Relaxed structures: MgSb on amorphous SiO2

The learned potential PET-MAD made the oxide and the electrode by melting and quenching. DFT then relaxed the atoms toward forces of 0.1 eV/Å.

A periodic stack of oxide and electrode (Mg23O68Sb23Si34), relaxed in r2SCAN:
148
Lattice="10.5 0 0 0 10.5 0 0 0 26.9875" pbc="T T T"
O 2.025 7.539 0.115
O 5.554 5.377 0.243
O 6.669 7.819 0.178
Si 3.324 8.395 0.561
Si 5.332 3.843 0.707
O 6.79 3.227 1.013
O 9.407 3.945 0.987
Si 0.255 4.847 1.022
Si 5.825 6.762 1.048
O 7.22 10.193 1.218
O 1.614 3.997 1.269
O 4.38 7.442 1.348
O 2.978 9.643 1.52
Si 8.188 3.283 1.819
O 4.257 3.824 1.925
O 2.618 1.72 2.011
O 8.623 1.773 2.154
Si 2.735 3.318 2.217
O 0.071 5.933 2.203
O 6.698 6.396 2.371
Si 8.033 0.305 2.453
Si 2.672 0.239 2.657
O 9.27 9.818 2.733
O 7.878 4.12 3.172
O 1.274 10.369 3.346
Si 7.413 5.608 3.601
O 7.039 0.408 3.716
O 2.465 3.755 3.744
Si 10.361 6.466 3.711
O 3.801 0.267 3.819
O 0.291 8.005 3.812
Si 10.465 9.563 3.781
O 8.775 6.349 4.094
O 4.928 7.797 4.472
O 6.253 5.482 4.75
O 0.926 5.712 4.667
O 0.19 2.102 4.867
Si 2.191 4.766 4.972
Si 4.987 6.346 5.243
O 9.983 10.079 5.248
Si 6.822 0.53 5.308
O 3.582 5.57 5.291
Si 3.937 0.578 5.407
O 5.406 1.29 5.598
Si 9.737 1.089 5.767
O 8.136 1.283 5.928
O 2.658 1.395 5.924
Si 5.251 8.641 5.856
O 6.628 9.493 5.873
Si 1.325 2.29 6.098
O 1.77 3.828 6.224
O 4.033 9.642 6.189
O 5.35 7.181 6.702
O 0.175 1.521 7.096
Sb 8.772 5.168 7.656
Mg 6.492 6.544 8.408
Mg 10.141 2.024 8.96
Sb 2.246 2.863 9.606
Sb 9.371 7.185 9.806
Sb 9.135 10.142 9.933
Sb 8.144 3.667 10.015
Sb 3.801 0.522 10.233
Sb 5.008 6.982 10.658
Mg 1.046 0.773 11.367
Mg 3.066 4.968 11.368
Mg 7.054 9.085 11.435
Mg 2.793 8.486 11.531
Mg 6.041 2.308 11.586
Mg 10.463 3.868 11.668
Mg 7.695 5.998 11.779
Sb 0.784 6.532 12.271
Mg 4.168 0.613 13.119
Mg 5.177 6.813 13.493
Sb 4.068 3.432 13.602
Sb 1.17 2.37 13.738
Sb 7.398 3.937 13.784
Sb 7.177 0.629 13.867
Sb 7.689 8.024 13.964
Sb 3.08 8.832 14.405
Mg 0.019 8.156 14.578
Mg 1.041 5.006 14.983
Mg 9.162 2.216 15.455
Mg 2.044 0.635 15.826
Sb 3.642 6.051 15.817
Mg 5.548 9.579 15.791
Mg 5.396 2.49 15.984
Mg 6.746 5.847 16.01
Sb 0.029 6.98 17.123
Sb 10.13 0.144 17.248
Sb 10.434 3.899 17.554
Sb 7.319 3.522 17.827
Sb 6.629 8.065 17.849
Sb 4.021 0.567 18.046
Sb 3.695 4.038 18.114
Mg 1.823 8.944 18.142
Sb 3.95 7.163 18.447
Mg 8.331 5.946 18.614
Mg 1.549 1.956 18.697
Mg 9.086 8.731 19.147
Mg 5.551 2.577 19.718
O 9.148 6.932 20.083
Si 1.066 8.827 20.668
O 0.987 2.19 20.787
O 0.271 4.953 20.921
O 9.924 9.498 20.952
Si 10.081 6.411 21.261
O 9.092 2.992 21.439
Si 0.126 3.468 21.487
O 1.941 10.074 21.456
O 0.769 7.469 21.645
O 6.469 2.797 21.746
O 8.105 0.535 21.94
Si 1.471 1.025 21.933
Si 7.966 2.111 22.144
Si 9.447 10.188 22.336
O 3.661 7.213 22.433
O 9.051 6.141 22.513
O 6.517 7.332 22.602
O 2.635 1.887 22.678
O 0.105 0.749 22.805
O 3.068 4.635 22.935
O 0.684 3.521 23.035
Si 5.051 7.607 23.245
Si 6.465 3.437 23.345
Si 7.665 6.375 23.283
Si 2.245 3.311 23.409
O 6.892 4.96 23.473
O 9.124 9.188 23.544
Si 3.277 6.1 23.605
O 7.756 2.502 23.724
O 4.972 9.131 23.773
O 5.109 3.068 24.067
O 4.699 6.445 24.392
O 2.087 6.317 24.666
O 8.104 7.074 24.689
Si 9.143 8.312 24.905
O 4.1 0.817 25.024
O 2.652 3.039 24.956
Si 4.136 2.41 25.186
O 0.139 7.853 25.245
Si 4.803 9.882 25.192
O 6.261 10.102 25.829
Si 1.185 6.829 25.905
O 3.927 8.96 26.169
O 8.658 9.187 26.177
O 4.679 2.866 26.606
O 0.4 5.586 26.581
Si 7.207 9.312 26.864

A periodic stack of oxide and electrode (Mg23O68Sb23Si34), relaxed in r2SCAN:
148
Lattice="10.5 0 0 0 10.5 0 0 0 27.6646" pbc="T T T"
O 5.138 1.858 0.067
O 8.134 8.756 0.838
Si 9.544 7.966 0.866
O 3.013 0.712 1.038
Si 6.644 9.292 1.068
O 0.023 9.08 1.456
Si 5.694 1.716 1.575
O 6.48 0.31 1.71
O 9.78 6.616 1.758
O 6.061 8.152 2.033
O 6.318 3.14 2.143
O 0.91 0.762 2.316
O 1.891 6.418 2.37
O 4.069 4.779 2.452
Si 2.508 1.1 2.573
O 4.376 1.998 2.624
Si 10.447 10.073 2.711
Si 0.355 6.027 2.842
Si 4.948 3.541 3.01
O 0.293 4.414 3.005
O 8.979 0.163 3.183
Si 3.245 6.011 3.178
O 2.091 2.535 3.312
O 4.277 7.205 3.49
Si 5.798 7.749 3.55
O 3.073 10.459 3.62
Si 0.729 3.171 3.969
O 0.495 9.261 3.996
O 9.85 2.354 4.251
O 10.478 6.615 4.297
O 6.786 6.655 4.282
O 6.032 9.095 4.43
Si 8.891 1.075 4.553
O 5.17 3.776 4.57
O 2.715 5.576 4.617
O 7.343 1.478 4.964
Si 3.335 10.431 5.229
O 4.468 1.133 5.384
O 1.274 3.583 5.455
Si 0.413 9.685 5.554
O 9.636 0.199 5.729
Si 2.159 4.849 5.929
Si 7.115 6.499 5.896
Si 10.327 6.76 5.897
O 1.828 10.437 5.892
Si 6.004 1.34 5.95
Si 5.699 9.097 6.035
O 4.062 9.155 5.98
Si 5.138 4.08 6.172
O 8.726 6.401 6.192
O 6.24 5.24 6.446
O 0.123 8.3 6.356
O 1.02 5.845 6.602
O 6.435 7.795 6.648
O 3.596 4.417 6.659
O 6.273 10.441 6.741
O 5.825 2.722 6.827
Sb 10.439 2.287 8.669
Sb 2.518 1.097 8.982
Sb 8.287 0.617 9.641
Mg 6.709 3.045 9.619
Sb 8.416 5.561 9.903
Sb 4.013 3.098 10.402
Mg 8.146 8.411 10.445
Sb 0.142 4.061 10.875
Mg 0.379 0.206 10.982
Sb 5.449 8.709 11.321
Mg 3.33 0.154 11.556
Sb 1.406 8.068 11.562
Mg 2.577 5.367 11.651
Sb 6.78 4.465 12.136
Mg 6.936 0.692 12.251
Mg 9.57 6.72 12.46
Sb 9.107 2.759 13.032
Mg 3.804 2.769 13.269
Mg 3.771 7.763 13.357
Sb 7.471 8.495 13.422
Sb 1.399 1.274 13.455
Mg 0.858 9.11 14.214
Sb 6.215 2.241 14.53
Sb 9.757 5.081 14.625
Sb 3.459 5.278 14.577
Mg 6.649 5.362 14.819
Mg 8.326 0.239 15.164
Mg 1.351 3.344 15.501
Sb 3.489 9.521 15.522
Mg 6.392 8.294 16.257
Mg 1.601 6.551 16.421
Sb 9.716 8.221 16.384
Mg 5.499 0.536 16.655
Mg 6.936 3.122 17.214
Sb 9.48 1.907 17.331
Mg 9.48 4.942 17.448
Mg 4.158 4.973 17.495
Sb 2.624 1.914 17.613
Sb 6.778 5.884 17.66
Mg 1.243 9.716 17.662
Sb 3.689 7.964 17.907
Mg 8.146 10.064 18.118
Sb 1.598 4.611 18.708
Sb 5.136 1.963 19.037
Mg 5.448 9.642 19.546
Mg 0.596 2.117 19.587
O 7.458 9.792 19.952
Si 0.621 9.412 20.223
O 0.428 0.537 20.885
O 7.35 7.49 21.035
O 9.757 8.755 20.973
Si 8.153 8.935 21.125
O 1.972 8.965 21.131
O 4.749 8.354 21.315
O 2.93 6.51 21.531
O 5.412 5.746 21.619
Si 5.966 7.255 21.806
Si 3.122 8.097 21.799
O 1.058 2.618 22.012
O 3.351 3.987 22.117
Si 3.948 5.473 22.264
Si 0.613 1.083 22.391
O 7.77 9.502 22.636
Si 1.994 3.613 22.91
O 1.61 0.283 23.422
O 9.854 0.953 23.448
O 1.184 4.947 23.354
O 6.228 7.556 23.38
O 3.081 8.27 23.421
O 4.068 5.883 23.845
Si 7.085 8.82 23.945
O 2.383 2.819 24.257
Si 0.402 0.284 24.569
Si 3.421 7.186 24.592
O 10.161 6.551 24.735
O 6.035 9.759 24.765
Si 0.937 5.553 24.853
O 8.2 8.288 24.989
O 0.078 9.31 25.115
O 2.128 6.547 25.34
Si 9.71 7.952 25.439
O 0.665 1.42 25.708
Si 1.622 2.758 25.688
O 4.287 7.986 25.697
O 0.859 4.213 25.826
Si 5.001 9.419 25.984
O 3.895 0.101 26.221
O 2.753 2.499 26.802
O 9.87 7.622 27.001
Si 3.662 1.269 27.338
O 5.852 9.283 27.343
